Relaxed point defects in CaCoSi2O6 (C2/c)

Each is one defect in a periodic cell, named by the atoms that it adds and removes. Nearby atoms may have rearranged, and its site needn't be the most stable one. Unless it was free, the lattice is the bulk crystal's, which may come from another functional.

One O vacancy (Ca12Co12O71Si24), relaxed in r2SCAN+U:
119
Lattice="1.4076 -8.9513 -5.0707 -5.5896 -8.9513 -15.1926 12.6277 -8.9513 -10.161" pbc="T T T"
O 8.857 -24.593 -26.999
Si 5.325 -23.199 -26.705
Ca 7.397 -20.553 -26.615
O 5.573 -22.208 -25.366
O 8.508 -22.537 -25.327
O 3.072 -21.574 -24.593
O 8.167 -20.137 -24.457
Si 4.621 -21.532 -24.171
Co 6.738 -18.692 -24.089
Si 8.755 -21.537 -23.991
O 5.24 -20.138 -23.719
O 5.398 -17.097 -23.562
O 2.898 -17.736 -22.79
O 7.305 -18.667 -22.081
O 2.545 -20.129 -21.914
Si 8.859 -18.673 -21.668
Ca 6.017 -20.549 -21.568
Si -0.978 -18.703 -21.613
Co 5.99 -17.062 -21.552
Si 3.15 -18.731 -21.453
Ca 1.075 -16.111 -21.546
O 9.456 -20.079 -21.211
O 4.52 -15.648 -21.176
O 4.698 -18.699 -21.03
O 2.203 -18.06 -20.256
O -0.707 -17.699 -20.297
O 9.09 -17.703 -20.301
O 6.582 -17.087 -19.539
O -3.185 -17.043 -19.517
O 1.815 -15.675 -19.374
Si 8.128 -17.053 -19.107
Si -1.605 -16.848 -19.092
Ca 10.183 -19.691 -19.025
Co 5.288 -18.721 -19.02
Ca 5.284 -15.216 -19.016
Co 0.343 -14.307 -19.001
Si 2.44 -17.069 -18.917
O 8.722 -15.653 -18.64
O 3.988 -17.084 -18.494
O -0.923 -12.671 -18.483
O 8.377 -18.055 -17.774
O 3.456 -13.581 -17.763
O 11.306 -17.731 -17.734
O -3.426 -13.244 -17.704
O 6.393 -13.243 -17.72
O 0.949 -14.245 -17.011
O 10.777 -14.213 -17.01
O 6.041 -15.64 -16.853
Si 2.501 -14.251 -16.575
Ca 9.486 -16.085 -16.48
Co -0.333 -12.585 -16.464
Co 9.489 -12.578 -16.487
Si -3.176 -14.245 -16.37
Si 6.641 -14.244 -16.386
O 3.103 -15.65 -16.113
O -1.792 -11.163 -16.095
O -1.621 -14.235 -15.962
O 8.187 -14.209 -15.958
O 5.687 -13.583 -15.186
O 2.735 -13.261 -15.234
O 0.249 -12.604 -14.455
O 10.077 -12.61 -14.476
O 10.248 -15.667 -14.321
O 5.349 -11.182 -14.323
Ca 3.868 -15.218 -13.954
Si 1.798 -12.58 -14.033
Si 11.623 -12.584 -14.046
Co -1.032 -14.243 -13.93
Co 8.784 -14.246 -13.949
Si 5.941 -12.581 -13.853
Ca -1.081 -10.714 -13.921
O 2.416 -11.187 -13.578
O -2.326 -12.623 -13.406
O 7.488 -12.615 -13.425
O 2.052 -13.573 -12.694
O 11.865 -13.581 -12.709
O -2.815 -9.006 -12.668
O 4.992 -13.233 -12.646
O 0.092 -8.777 -12.641
O 9.366 -14.222 -11.936
O 4.471 -9.739 -11.938
O -0.26 -11.171 -11.774
O 9.553 -11.173 -11.79
Si 6.017 -9.768 -11.507
Co 8.084 -12.586 -11.409
Ca 3.174 -11.61 -11.415
Co 3.172 -8.109 -11.412
Ca -1.719 -7.168 -11.351
Si 0.339 -9.775 -11.307
Si 10.15 -9.774 -11.323
O 6.617 -11.168 -11.043
O 1.885 -9.743 -10.88
O 11.696 -9.733 -10.895
O 6.264 -8.77 -10.172
O -0.611 -9.106 -10.108
O 9.19 -9.11 -10.132
O 3.765 -8.139 -9.404
O 3.95 -11.191 -9.252
O -0.97 -6.718 -9.227
Si 5.31 -8.111 -8.973
Ca 7.359 -10.759 -8.877
Co 2.48 -9.77 -8.868
Si -0.364 -8.116 -8.762
Si 9.44 -8.118 -8.794
O 5.909 -6.712 -8.507
O 1.182 -8.143 -8.34
O 5.56 -9.113 -7.643
O 3.066 -9.734 -6.86
O 3.233 -6.686 -6.74
Si -0.303 -5.292 -6.425
Co 1.789 -8.103 -6.321
Si 3.823 -5.295 -6.251
O 0.298 -6.692 -5.972
O 5.365 -5.271 -5.795
O -0.055 -4.3 -5.084
O 2.865 -4.647 -5.047
Ca 1.042 -6.277 -3.806
Si 3.117 -3.645 -3.714
O -0.396 -2.237 -3.426
